Relaxed structures from a DFT study of Ta(HF)N adsorbed on N-terminated ε-TaN(10-11)

They can include metastable forms and reference structures, such as a clean host or a free molecule. Learned potentials proposed many of the starting structures, and made any amorphous part.

A slab (FHN49Ta49), relaxed in rev-vdW-DF2 with the first 56 atoms held:
100
Lattice="10.7408 0 0 0 10.4199 0 0 0 25" pbc="T T F"
N 3.712 1.023 6
N 9.083 3.628 6
N 3.712 6.233 6
N 9.083 8.838 6
Ta 5.541 0 6.553
Ta 0.17 2.605 6.553
Ta 5.541 5.21 6.553
Ta 0.17 7.815 6.553
Ta 2.224 0 6.961
N 7.594 0.559 6.961
Ta 7.594 2.605 6.961
N 2.224 3.164 6.961
Ta 2.224 5.21 6.961
N 7.594 5.769 6.961
Ta 7.594 7.815 6.961
N 2.224 8.374 6.961
Ta 9.648 0 7.369
Ta 4.277 2.605 7.369
Ta 9.648 5.21 7.369
Ta 4.277 7.815 7.369
N 0.735 1.023 7.922
N 6.106 3.628 7.922
N 0.735 6.233 7.922
N 6.106 8.838 7.922
N 5.292 1.023 8.447
N 10.662 3.628 8.447
N 5.292 6.233 8.447
N 10.662 8.838 8.447
Ta 7.12 0 9
Ta 1.75 2.605 9
Ta 7.12 5.21 9
Ta 1.75 7.815 9
Ta 3.803 0 9.408
N 9.174 0.559 9.408
Ta 9.174 2.605 9.408
N 3.803 3.164 9.408
Ta 3.803 5.21 9.408
N 9.174 5.769 9.408
Ta 9.174 7.815 9.408
N 3.803 8.374 9.408
Ta 0.486 0 9.816
Ta 5.857 2.605 9.816
Ta 0.486 5.21 9.816
Ta 5.857 7.815 9.816
N 2.315 1.023 10.369
N 7.685 3.628 10.369
N 2.315 6.233 10.369
N 7.685 8.838 10.369
N 6.872 1.023 10.894
N 1.501 3.628 10.894
N 6.872 6.233 10.894
N 1.501 8.838 10.894
Ta 8.7 0 11.447
Ta 3.33 2.605 11.447
Ta 8.7 5.21 11.447
Ta 3.33 7.815 11.447
N 5.386 3.178 11.833
Ta 5.378 5.215 11.834
N 0.014 0.553 11.851
Ta 0.012 2.597 11.854
N 0.009 5.757 11.854
Ta 0.028 7.796 11.853
N 5.389 8.375 11.859
Ta 5.396 10.414 11.864
Ta 7.445 2.579 12.237
Ta 2.062 5.214 12.265
Ta 7.441 7.811 12.285
Ta 2.068 10.416 12.269
N 3.896 1.026 12.791
N 9.267 3.628 12.791
N 3.898 6.237 12.8
N 9.286 8.829 12.791
N 8.444 0.988 13.34
N 3.017 3.622 13.322
N 8.413 6.181 13.414
N 3.063 8.835 13.353
Ta 10.367 0.017 13.922
Ta 4.889 2.658 13.882
Ta 10.375 5.211 13.92
Ta 4.99 7.842 13.942
N 6.938 3.107 14.17
Ta 6.904 0.015 14.309
N 1.647 0.594 14.342
Ta 1.489 2.606 14.296
N 1.633 5.798 14.313
Ta 1.509 7.815 14.265
N 7.032 8.426 14.341
Ta 6.884 5.173 14.473
Ta 3.748 0.077 14.598
Ta 3.716 5.255 14.606
Ta 9.119 7.861 14.595
Ta 9.073 2.585 14.658
N 10.73 3.592 15.168
N 5.337 6.24 15.177
N 0.026 8.802 15.157
N 5.405 1.075 15.255
Ta 6.582 2.715 16.136
N 7.51 4.37 16.221
H 4.209 3.071 16.645
F 4.74 2.837 17.485

A slab (FHN49Ta49), relaxed in rev-vdW-DF2 with the first 56 atoms held:
100
Lattice="10.7408 0 0 0 10.4199 0 0 0 25" pbc="T T F"
N 3.712 1.023 6
N 9.083 3.628 6
N 3.712 6.233 6
N 9.083 8.838 6
Ta 5.541 0 6.553
Ta 0.17 2.605 6.553
Ta 5.541 5.21 6.553
Ta 0.17 7.815 6.553
Ta 2.224 0 6.961
N 7.594 0.559 6.961
Ta 7.594 2.605 6.961
N 2.224 3.164 6.961
Ta 2.224 5.21 6.961
N 7.594 5.769 6.961
Ta 7.594 7.815 6.961
N 2.224 8.374 6.961
Ta 9.648 0 7.369
Ta 4.277 2.605 7.369
Ta 9.648 5.21 7.369
Ta 4.277 7.815 7.369
N 0.735 1.023 7.922
N 6.106 3.628 7.922
N 0.735 6.233 7.922
N 6.106 8.838 7.922
N 5.292 1.023 8.447
N 10.662 3.628 8.447
N 5.292 6.233 8.447
N 10.662 8.838 8.447
Ta 7.12 0 9
Ta 1.75 2.605 9
Ta 7.12 5.21 9
Ta 1.75 7.815 9
Ta 3.803 0 9.408
N 9.174 0.559 9.408
Ta 9.174 2.605 9.408
N 3.803 3.164 9.408
Ta 3.803 5.21 9.408
N 9.174 5.769 9.408
Ta 9.174 7.815 9.408
N 3.803 8.374 9.408
Ta 0.486 0 9.816
Ta 5.857 2.605 9.816
Ta 0.486 5.21 9.816
Ta 5.857 7.815 9.816
N 2.315 1.023 10.369
N 7.685 3.628 10.369
N 2.315 6.233 10.369
N 7.685 8.838 10.369
N 6.872 1.023 10.894
N 1.501 3.628 10.894
N 6.872 6.233 10.894
N 1.501 8.838 10.894
Ta 8.7 0 11.447
Ta 3.33 2.605 11.447
Ta 8.7 5.21 11.447
Ta 3.33 7.815 11.447
N 0.021 0.579 11.793
Ta 5.387 5.203 11.845
Ta 0.01 2.609 11.868
N 5.384 3.163 11.857
N 0.009 5.753 11.864
Ta 0.026 7.794 11.856
N 5.383 8.376 11.855
Ta 5.39 10.419 11.852
Ta 7.446 2.62 12.271
Ta 2.062 5.207 12.267
Ta 7.441 7.809 12.263
Ta 2.089 10.393 12.274
N 3.913 1.026 12.805
N 9.249 3.635 12.82
N 3.897 6.229 12.789
N 9.28 8.826 12.793
N 8.431 0.994 13.309
N 3.033 3.606 13.347
N 8.419 6.215 13.377
N 3.03 8.786 13.362
Ta 10.369 10.417 13.806
Ta 5 2.62 13.943
Ta 10.327 5.192 13.944
Ta 4.978 7.847 13.923
Ta 1.45 2.666 14.282
N 6.979 3.229 14.282
Ta 6.843 5.225 14.251
N 1.613 5.778 14.324
Ta 1.461 7.793 14.298
N 6.99 8.4 14.29
N 1.679 0.606 14.37
Ta 7.012 0.004 14.468
Ta 3.72 5.253 14.594
Ta 3.87 10.412 14.602
Ta 9.002 2.452 14.729
Ta 9.023 7.943 14.654
H 1.601 0.012 15.24
N 5.393 1.005 15.198
N 10.692 3.559 15.166
N 5.359 6.196 15.157
N 0.042 8.917 15.269
N 8.135 1.127 16.017
Ta 9.484 10.255 16.394
F 10.496 10.312 18.014

A slab (FHN49Ta49), relaxed in rev-vdW-DF2 with the first 56 atoms held:
100
Lattice="10.7408 0 0 0 10.4199 0 0 0 25" pbc="T T F"
N 3.712 1.023 6
N 9.083 3.628 6
N 3.712 6.233 6
N 9.083 8.838 6
Ta 5.541 0 6.553
Ta 0.17 2.605 6.553
Ta 5.541 5.21 6.553
Ta 0.17 7.815 6.553
Ta 2.224 0 6.961
N 7.594 0.559 6.961
Ta 7.594 2.605 6.961
N 2.224 3.164 6.961
Ta 2.224 5.21 6.961
N 7.594 5.769 6.961
Ta 7.594 7.815 6.961
N 2.224 8.374 6.961
Ta 9.648 0 7.369
Ta 4.277 2.605 7.369
Ta 9.648 5.21 7.369
Ta 4.277 7.815 7.369
N 0.735 1.023 7.922
N 6.106 3.628 7.922
N 0.735 6.233 7.922
N 6.106 8.838 7.922
N 5.292 1.023 8.447
N 10.662 3.628 8.447
N 5.292 6.233 8.447
N 10.662 8.838 8.447
Ta 7.12 0 9
Ta 1.75 2.605 9
Ta 7.12 5.21 9
Ta 1.75 7.815 9
Ta 3.803 0 9.408
N 9.174 0.559 9.408
Ta 9.174 2.605 9.408
N 3.803 3.164 9.408
Ta 3.803 5.21 9.408
N 9.174 5.769 9.408
Ta 9.174 7.815 9.408
N 3.803 8.374 9.408
Ta 0.486 0 9.816
Ta 5.857 2.605 9.816
Ta 0.486 5.21 9.816
Ta 5.857 7.815 9.816
N 2.315 1.023 10.369
N 7.685 3.628 10.369
N 2.315 6.233 10.369
N 7.685 8.838 10.369
N 6.872 1.023 10.894
N 1.501 3.628 10.894
N 6.872 6.233 10.894
N 1.501 8.838 10.894
Ta 8.7 0 11.447
Ta 3.33 2.605 11.447
Ta 8.7 5.21 11.447
Ta 3.33 7.815 11.447
Ta 0.014 2.597 11.846
Ta 0.026 7.805 11.847
N 5.388 8.397 11.796
Ta 5.378 0.01 11.887
N 0.015 0.558 11.857
N 5.381 3.152 11.867
Ta 5.392 5.192 11.864
N 0.009 5.767 11.857
Ta 2.078 0.015 12.279
Ta 7.428 2.599 12.269
Ta 2.065 5.208 12.264
Ta 7.456 7.801 12.252
N 3.883 1.033 12.847
N 9.262 3.622 12.79
N 3.908 6.224 12.801
N 9.297 8.831 12.785
N 8.414 0.991 13.338
N 8.395 6.184 13.346
N 3.06 8.797 13.319
N 3.039 3.611 13.361
Ta 5.044 7.802 13.826
Ta 10.352 0.002 13.945
Ta 4.944 2.623 13.918
Ta 10.329 5.232 13.926
N 1.602 0.609 14.297
Ta 1.478 2.61 14.26
N 6.965 3.185 14.335
Ta 6.831 5.212 14.311
N 1.598 5.795 14.292
N 7.053 8.394 14.29
Ta 6.902 10.385 14.253
Ta 1.599 7.816 14.464
Ta 9.077 2.648 14.6
Ta 9.122 7.851 14.599
Ta 3.634 5.322 14.657
Ta 3.598 10.222 14.743
N 10.727 3.578 15.154
N 10.713 8.81 15.186
N 5.342 0.944 15.257
N 5.377 6.285 15.289
N 2.747 8.915 16.02
H 5.506 1.257 16.225
Ta 4.104 7.618 16.404
F 4.958 7.61 18.114
